Relaxed structures: amorphous B67Si33 oxynitride with 26% N

A learned potential made each cell by melting and quenching, and DFT then relaxed it at 0 K.

A cell of the glass, with its volume free (B27N15O44Si13), relaxed in r2SCAN+rVV10:
99
Lattice="10.5745 0 0 0 10.5745 0 0 0 10.5745" pbc="T T T"
O 9.025 1.779 0.029
O 6.196 2.256 0.021
O 3.246 8.759 0.191
N 10.208 8.788 0.244
B 0.257 5.289 0.414
O 4.054 0.994 0.488
N 9.703 4.357 0.55
B 8.387 4.996 0.462
O 5.813 6.527 0.488
Si 10.165 2.72 0.71
Si 7.119 7.354 1.042
Si 5.458 1.467 1.173
O 8.29 6.21 1.174
B 3.152 0.813 1.507
O 1.005 5.578 1.501
B 2.852 8.886 1.474
O 6.091 0.098 1.663
Si 0.303 8.566 1.836
O 2.59 2 1.886
N 1.878 7.875 1.94
O 8.563 10.499 2.025
B 1.833 6.454 2.187
N 3.063 10.133 2.226
N 10.522 2.062 2.302
O 6.926 8.288 2.367
O 0.443 10.055 2.435
O 5.32 2.385 2.558
Si 7.155 9.894 2.56
Si 9.857 0.546 2.766
O 9.931 7.804 2.934
Si 1.541 2.132 3.103
O 2.361 5.804 3.285
B 2.7 10.277 3.624
B 1.459 4.902 3.819
B 5.246 2.486 3.874
O 1.978 0.825 4.05
N 1.708 3.494 4.092
O 7.032 10.376 4.104
O 0.24 5.414 4.255
B 10.035 7.967 4.296
O 9.538 0.56 4.351
O 8.532 4.887 4.648
N 3.099 9.262 4.603
B 9.838 4.576 4.793
B 4.184 8.409 4.871
O 0.47 8.662 4.916
N 5.198 2.616 5.143
O 8.981 7.539 5.067
Si 8.164 0.315 5.185
B 1.063 3.246 5.415
N 5.036 7.598 5.356
O 10.289 3.485 5.515
O 6.511 5.669 5.539
B 7.621 4.921 5.692
Si 1.841 8.871 5.74
O 7.769 1.714 5.852
B 5.51 6.47 6.073
B 8.404 8.229 6.056
O 2.278 7.41 6.304
N 8.34 9.667 6.314
O 1.84 2.972 6.481
Si 4.831 2.514 6.792
O 7.97 4.193 6.82
O 1.836 10.043 6.864
O 4.044 1.092 6.969
B 2.577 4.033 7.001
O 1.891 5.212 7.144
B 1.603 6.521 7.07
O 7.659 7.76 7.145
Si 7.753 2.623 7.178
N 3.93 3.885 7.336
O 4.97 6.134 7.321
B 7.564 9.15 7.415
O 0.502 7.014 7.73
Si 2.937 0.261 7.784
N 6.212 2.597 7.905
B 4.659 4.994 8.006
O 8.818 2.038 8.251
O 6.944 9.745 8.439
O 2.185 1.358 8.72
O 3.69 9.708 8.654
B 10.557 6.622 8.915
O 9.335 7.141 9.242
O 9.642 10.565 9.193
B 9.124 1.263 9.323
Si 6.217 3.407 9.445
N 5.094 4.749 9.366
B 6.69 9.086 9.627
B 1.399 1.395 9.805
O 0.636 5.813 9.781
B 4.133 9.24 9.845
B 9.082 8.121 10.129
N 7.246 4.612 10.246
B 6.031 5.448 10.243
O 5.441 9.072 10.152
B 10.504 10.037 10.163
O 0.909 2.571 10.293
O 1.057 0.192 10.441
N 7.689 8.423 10.388

A cell of the glass, with its volume free (B28N16O46Si14), relaxed in r2SCAN+rVV10:
104
Lattice="11.1964 0 0 0 11.1964 0 0 0 11.1964" pbc="T T T"
O 3.321 1.379 0.092
B 4.311 7.094 0.097
B 5.454 9.215 0.062
N 3.071 7.794 0.295
O 8.886 2.826 0.419
O 4.44 5.799 0.419
Si 4.532 4.218 0.472
B 10.652 6.682 0.456
O 6.075 3.765 0.629
O 0.705 4.226 0.701
B 1.897 7.095 0.788
O 9.094 9.342 0.849
O 8.422 0.595 0.934
B 2.335 1.277 0.933
O 6.393 9.599 0.976
Si 9.714 10.831 1.054
B 8.246 1.908 1.208
Si 8.8 6.186 1.446
N 1.295 1.267 1.665
Si 7.727 8.978 1.656
O 7.738 7.37 1.833
O 3.733 3.78 1.852
N 10.458 6.246 1.865
Si 6.886 3.846 2.037
O 8.118 4.856 1.968
Si 0.629 5.213 2.032
N 1.895 6.42 2.058
O 7.483 2.341 2.261
N 10.311 11.009 2.663
Si 0.752 0.373 2.941
O 1.576 10.131 2.997
O 7.948 9.673 3.125
O 5.873 4.382 3.166
B 2.742 6.755 3.233
O 0.711 4.219 3.303
Si 4.253 4.354 3.3
O 3.652 5.813 3.661
Si 9.38 10.101 3.754
B 2.343 9.442 3.851
N 2.68 7.991 3.999
O 10.208 8.714 4.145
N 0.819 1.423 4.302
Si 0.335 3.115 4.42
O 3.885 3.401 4.559
O 9.978 3.407 4.785
N 2.884 9.923 5.107
O 9.164 10.853 5.169
B 10.413 8.134 5.295
B 1.704 1.814 5.409
B 2.937 8.479 5.373
O 1.358 3.149 5.706
B 4.482 3.466 5.795
B 9.278 3.142 5.933
O 5.765 3.95 5.884
O 8.07 3.754 6.054
N 2.648 1.063 6.178
B 2.512 10.807 6.169
N 10.638 7.655 6.441
O 7.333 10.01 6.442
B 8.525 10.735 6.36
B 6.84 3.424 6.547
O 2.981 8.014 6.659
O 9.82 2.316 6.876
O 3.86 3.027 6.922
B 3.341 1.793 7.218
B 6.322 10.402 7.176
B 10.099 1.055 7.259
N 1.962 10.158 7.35
O 9.02 0.17 7.439
O 0.181 0.633 7.412
O 6.628 2.522 7.546
B 2.621 8.897 7.682
B 10.524 7.191 7.751
N 5.303 10.858 7.793
B 0.792 10.706 7.951
O 9.321 6.668 8.226
B 5.011 0.751 8.648
N 3.668 1.357 8.607
O 0.369 7.301 8.644
B 6.95 2.147 8.833
O 2.994 8.62 8.957
O 0.195 10.152 9.05
O 6.039 1.32 9.439
O 8.123 2.581 9.371
O 0.956 5.191 9.457
Si 8.507 6.815 9.598
O 7.007 6.07 9.748
B 0.729 6.516 9.693
O 7.631 8.233 9.746
O 1.567 2.671 9.833
O 10.286 3.398 9.837
Si 3.143 2.291 9.913
B 6.568 7.365 10.076
B 9.086 2.912 10.268
O 3.941 3.645 10.29
Si 0.568 3.862 10.319
B 0.521 10.416 10.341
Si 3.021 9.182 10.482
N 5.438 7.832 10.768
O 1.761 10.133 10.844
O 4.391 10.004 10.899
N 9.37 6.453 11.004
N 0.727 7.014 11.088
O 10.797 11.055 11.106

A cell of the glass, with its volume free (B28N16O44Si13), relaxed in r2SCAN+rVV10:
101
Lattice="11.1157 0 0 0 11.1157 0 0 0 11.1157" pbc="T T T"
O 2.76 8.508 0.127
B 10.376 3.652 0.241
O 10.394 0.215 0.259
O 6.108 5.912 0.452
O 7.834 0.713 0.643
O 9.478 2.72 0.672
O 10.455 4.842 0.896
O 10.909 9.166 1.041
Si 6.295 4.451 1.129
B 4.493 10.657 1.059
B 10.596 10.479 1.304
N 5.455 0.536 1.403
B 6.79 1.058 1.396
B 0.06 5.424 1.89
O 7.682 4.532 1.964
O 4.26 9.713 2.048
O 5.091 4.046 2.099
O 1.377 5.046 2.11
O 10.525 10.972 2.585
O 6.767 1.752 2.651
O 10.549 6.37 2.674
B 5.589 0.971 2.779
B 8.397 4.163 2.982
Si 2.008 5.521 3.559
O 1.689 7.125 3.649
Si 4.884 9.812 3.57
Si 4.76 4.117 3.685
O 3.546 5.176 3.78
O 10.477 8.723 3.817
N 4.893 0.411 3.911
O 9.123 3.917 3.931
Si 0.071 7.303 3.877
N 6.425 9.139 4.018
Si 10.09 10.277 3.984
O 8.493 10.432 4.162
O 4.381 2.705 4.315
O 6.07 4.724 4.436
O 4.281 8.524 4.47
O 1.123 4.724 4.677
B 5.615 8.143 4.72
B 7.556 9.621 4.751
B 4.47 1.427 4.868
O 10.817 10.865 5.323
B 0.077 5.183 5.431
N 10.889 6.609 5.435
N 6.224 7.18 5.618
Si 6.249 5.464 5.862
N 7.688 9.175 6.148
N 4.142 1.199 6.206
O 10.519 4.338 6.217
O 0.744 8.633 6.223
B 0.075 7.464 6.548
B 7.132 7.898 6.504
Si 0.148 10.074 6.673
O 5.015 4.968 6.798
N 7.648 5.114 6.804
Si 9.167 4.373 7.094
O 7.963 0.469 7.311
B 3.766 0.951 7.385
O 9.047 2.8 7.362
O 1.331 10.898 7.417
Si 8.331 10.027 7.515
O 2.993 5.476 7.826
N 7.351 7.344 7.847
N 9.997 9.671 7.758
B 4.192 4.83 7.862
B 7.358 5.923 8.033
N 10.864 7.285 7.979
Si 8.185 1.78 8.217
O 9.624 5.198 8.463
B 10.804 5.905 8.54
B 2.143 10.74 8.489
N 3.302 0.489 8.616
O 6.799 2.523 8.609
B 10.334 8.48 8.6
B 2.199 5.839 8.867
O 7.509 9.527 8.852
N 4.536 3.966 8.996
N 0.874 5.246 8.986
B 7.234 8.198 9
N 6.887 5.361 9.279
Si 6.197 3.768 9.439
O 9.008 1.362 9.53
O 1.941 9.816 9.486
O 2.235 3.329 9.649
B 1.019 3.961 9.614
B 3.576 3.13 9.656
O 2.716 6.672 9.817
B 3.761 0.737 10
O 10.079 8.606 9.961
O 6.855 7.659 10.2
O 4.062 2.012 10.339
O 0.005 3.327 10.264
B 6.614 6.316 10.357
B 2.83 9.672 10.567
B 2.036 7.48 10.693
O 0.704 7.352 10.934
N 3.735 10.729 10.929
O 6.4 3.393 11.024
B 10.917 8.401 11.02
Si 9.201 1.268 11.112

A cell of the glass, with its volume free (B28N16O46Si14), relaxed in r2SCAN+rVV10:
104
Lattice="10.9468 0 0 0 10.9468 0 0 0 10.9468" pbc="T T T"
B 10.323 6.702 0.048
O 9.042 3.639 0.218
O 9.19 7.416 0.221
B 9.403 2.304 0.29
B 4.004 10.401 0.643
O 3.123 0.527 0.676
B 4.523 3.286 0.934
B 6.016 5.274 0.876
O 0.249 6.553 1.125
B 4.255 7.989 1.063
B 9.824 10.041 1.112
Si 1.223 5.252 1.188
B 2.665 1.636 1.276
B 9.536 4.316 1.281
O 3.329 2.785 1.437
O 0.063 4.037 1.443
O 0.255 10.164 1.351
O 9.974 1.901 1.472
N 4.872 4.599 1.467
O 6.672 6.317 1.506
N 3.885 9.294 1.538
O 1.332 1.634 1.833
O 3.978 7.033 1.976
B 0.038 2.639 2.13
O 8.899 5.045 2.163
O 8.983 10.064 2.196
O 2.266 5.17 2.38
Si 3.857 5.552 2.534
Si 0.92 0.1 2.55
Si 7.7 6.037 2.719
O 2.351 10.667 3.14
Si 3.471 9.488 3.206
O 8.436 7.338 3.286
O 10.889 2.907 3.458
N 10.774 0.321 3.821
Si 9.547 10.055 3.765
O 6.86 5.273 3.856
B 9.653 7.424 3.948
O 10.314 8.612 3.911
O 2.741 8.26 4.019
O 4.773 9.935 4.031
N 4.345 5.512 4.161
B 5.649 4.812 4.264
O 10.224 6.291 4.449
Si 10.623 1.826 4.658
O 5.569 3.575 4.809
N 8.418 10.29 5.012
N 9.096 1.822 5.364
B 2.956 8.019 5.357
O 0.453 4.642 5.552
B 10.459 5.615 5.606
Si 5.121 9.656 5.645
B 8.398 0.565 5.709
N 0.931 2.284 5.73
B 1.386 3.677 5.721
Si 3.507 5.472 5.703
B 7.817 9.083 5.747
N 2.425 6.79 5.987
N 6.503 8.856 5.971
B 5.873 3.181 6.079
N 2.775 3.953 6.059
O 8.887 8.212 6.116
O 3.774 8.787 6.115
O 4.896 0.167 6.334
O 7.136 3.424 6.553
B 3.445 2.815 6.704
O 4.833 5.626 6.716
Si 8.353 2.412 6.811
N 4.83 2.531 6.814
O 9.831 5.918 6.807
O 7.76 0.856 6.951
B 1.312 1.78 7.031
B 1.507 6.858 7.115
Si 9.773 7.521 7.248
O 0.475 7.79 7.196
B 4.992 1.126 7.259
O 2.621 1.898 7.38
B 5.283 6.351 7.709
O 9.385 3.026 7.885
O 0.319 1.507 7.96
O 1.666 5.911 8.127
B 10.642 2.706 8.273
O 5.147 0.859 8.58
N 5.734 6.946 8.733
O 9.128 8.019 8.653
O 0.459 3.657 8.913
O 6.91 2.826 9.245
Si 0.899 5.147 9.311
Si 6.02 1.497 9.764
O 10.57 6.026 9.829
B 5.75 7.72 9.882
Si 8.554 8.503 10.098
O 9.18 1.453 10.24
B 6.324 3.559 10.248
N 6.827 8.689 10.219
N 7.107 0.259 10.28
B 8.527 0.235 10.367
B 6.322 10.009 10.441
O 6.584 4.823 10.659
O 1.846 4.999 10.658
N 9.243 9.971 10.696
O 4.988 10.394 10.66
O 4.689 7.639 10.773
N 5.353 2.666 10.901

A cell of the glass, with its volume free (B28N16O46Si14), relaxed in r2SCAN+rVV10:
104
Lattice="10.7411 0 0 0 10.7411 0 0 0 10.7411" pbc="T T T"
B 8.469 4.421 0.085
O 0.035 6.569 0.134
Si 5.096 8.449 0.121
B 3.272 0.967 0.188
O 5.928 9.812 0.248
N 1.92 0.434 0.255
O 6.818 1.516 0.256
B 10.546 3.482 0.315
O 0.857 4.342 0.345
O 4.282 5.234 0.252
Si 10.503 8.015 0.792
O 1.01 8.995 0.989
O 10.509 2.419 1.181
B 1.754 10.091 1.235
O 4.077 1.061 1.294
B 4.509 4.611 1.416
O 8.715 4.702 1.402
B 7.39 1.429 1.493
O 5.561 3.776 1.497
O 5.379 7.653 1.545
O 8.258 0.341 1.638
B 6.374 6.972 2.049
O 10.058 7.592 2.32
O 2.445 10.15 2.435
B 10.408 2.635 2.527
O 3.684 4.8 2.542
B 8.431 5.466 2.52
N 7.111 2.376 2.626
N 7.286 6.282 2.615
Si 3.489 0.624 2.749
B 5.952 3.184 2.656
Si 9.042 0.182 3.075
O 2.635 1.957 3.16
N 0.46 3.69 3.204
O 10.081 9.736 3.218
N 9.666 1.772 3.352
B 10.176 8.384 3.421
O 9.335 5.31 3.562
B 3.985 4.104 3.679
B 10.642 4.91 3.724
O 4.686 0.261 3.754
O 5.15 3.416 3.82
Si 8.105 2.078 4.033
Si 1.674 2.875 4.049
N 7.851 0.395 4.236
N 0.783 5.75 4.541
N 2.841 4.078 4.735
O 10.386 7.949 4.703
B 2.141 5.528 4.857
B 4.771 10.683 5.134
O 1.134 1.929 5.235
O 7.969 3.09 5.261
B 0.22 6.881 5.322
N 2.991 6.447 5.499
B 7.297 10.717 5.463
O 3.514 10.629 5.71
N 5.947 10.518 5.863
B 3.198 3.759 6.24
O 9.73 4.351 6.294
B 3.088 7.685 6.334
B 1.753 1.665 6.414
B 8.495 3.721 6.359
B 2.469 10.161 6.424
B 3.95 5.967 6.478
N 2.113 8.763 6.488
O 8.104 10.619 6.576
O 4.095 4.64 6.79
N 0.325 6.798 6.791
O 1.641 0.412 6.956
N 2.506 2.783 7.02
N 4.276 7.213 7.127
Si 10.394 5.346 7.446
O 7.749 3.769 7.505
O 6.645 8.561 7.502
Si 0.835 8.28 7.61
Si 6.835 10.199 7.575
O 6.502 5.973 7.842
Si 5.738 7.386 8.037
O 10.247 9.085 8.047
O 0.795 4.481 8.218
O 9.148 5.804 8.375
Si 7.68 5.087 8.471
N 5.702 0.324 8.596
Si 1.889 3.305 8.564
O 3.515 9.886 8.616
B 4.333 0.25 8.907
O 1.755 8.292 9.003
N 7.948 10.327 9.087
O 1.162 2.092 9.327
Si 9.506 9.802 9.342
O 3.101 3.981 9.394
B 2.891 8.942 9.412
O 5.543 7.515 9.641
O 3.826 1.247 9.715
O 10.531 0.244 9.788
Si 6.69 0.193 10.019
B 0.945 0.886 10.008
O 7.422 4.842 10.061
O 9.462 3.676 10.227
B 3.203 5.073 10.187
O 2.231 6.027 10.259
O 3.493 8.664 10.643
O 9.421 8.723 10.594
B 1.013 5.661 10.722

A cell of the glass, with its volume free (B28N16O46Si14), relaxed in r2SCAN+rVV10:
104
Lattice="10.6437 0 0 0 10.6437 0 0 0 10.6437" pbc="T T T"
N 3.481 2.837 0
O 8.242 8.23 0.012
B 9.957 1.715 0.181
O 7.021 5.954 0.741
Si 5.373 6.242 0.748
N 4.612 4.741 0.758
Si 8.369 6.822 0.78
N 7.636 10.299 1.147
O 2.091 0.836 1.193
Si 6.023 0.187 1.321
B 3.648 3.673 1.331
N 9.76 1.117 1.443
O 2.898 8.631 1.678
O 4.903 9.812 1.66
O 2.275 3.861 1.818
O 2.063 6.174 1.785
O 5.019 7.402 1.767
B 8.613 0.327 1.913
O 0.234 8.04 2.026
B 1.589 4.957 2.13
B 4.289 8.606 2.201
O 6.14 1.501 2.272
Si 1.811 7.669 2.33
B 2.228 0.697 2.484
O 4.253 2.979 2.465
N 8.713 6.935 2.456
O 8.723 4.2 2.711
O 0.34 4.889 2.753
B 9.801 7.821 2.849
B 9.711 1.563 2.864
B 5.332 2.37 2.902
B 10.067 3.91 2.933
N 8.681 0.647 3.334
O 10.365 2.642 3.349
Si 8.077 5.579 3.278
O 6.446 5.416 3.426
N 2.276 0.561 3.756
N 4.303 8.678 3.755
O 2.06 7.639 3.946
O 6.78 9.929 3.94
O 9.738 8.523 4.013
B 7.602 0.339 4.244
O 5.541 2.705 4.285
B 3.176 8.233 4.489
B 5.731 5.355 4.585
B 4.293 3.461 4.651
O 4.48 4.813 4.694
Si 5.344 9.61 4.736
O 8.56 5.558 4.872
Si 3.107 1.08 5.111
O 3.242 2.756 5.081
N 4.747 0.533 5.163
B 9.896 8.357 5.324
N 7.238 1.152 5.437
B 5.768 1.601 5.448
O 6.345 5.767 5.782
B 7.682 5.788 5.855
O 3.175 8.458 5.854
O 0.389 8.656 5.975
O 5.811 8.761 6.05
O 8.862 7.785 6.067
O 2.293 0.693 6.48
O 5.493 2.446 6.615
B 7.604 0.635 6.677
O 8.061 10.039 6.934
B 3.295 7.834 7.042
O 8.295 5.942 7.216
B 9.132 7.116 7.203
O 7.719 3.776 7.34
B 5.699 8.175 7.263
Si 0.727 8.433 7.55
N 4.523 7.378 7.632
O 0.246 1.843 7.69
Si 1.41 0.695 7.805
Si 6.475 2.845 7.782
B 8.627 4.636 7.8
O 2.144 7.724 7.807
O 7.417 1.413 7.943
N 10.151 7.303 8.146
O 6.834 8.324 8.117
B 7.617 9.443 8.12
O 0.667 9.923 8.152
O 4.848 10.389 8.269
O 1.596 3.726 8.605
N 9.791 4.501 8.551
Si 0.058 3.008 8.82
N 3.614 5.177 8.806
B 4.401 6.467 8.784
B 2.189 4.931 8.927
B 8.273 0.953 9.101
O 5.762 3.409 9.086
O 2.26 0.956 9.17
Si 10.417 5.988 9.272
N 8.014 10.18 9.308
B 5.144 0.199 9.367
O 1.347 5.866 9.525
N 9.161 1.868 9.662
O 5.203 6.764 9.832
Si 4.411 4.02 9.862
O 5.593 0.756 10.446
Si 2.209 1.808 10.531
O 0.563 2.445 10.466
O 9.594 6.104 10.639
B 7.99 9.549 10.599
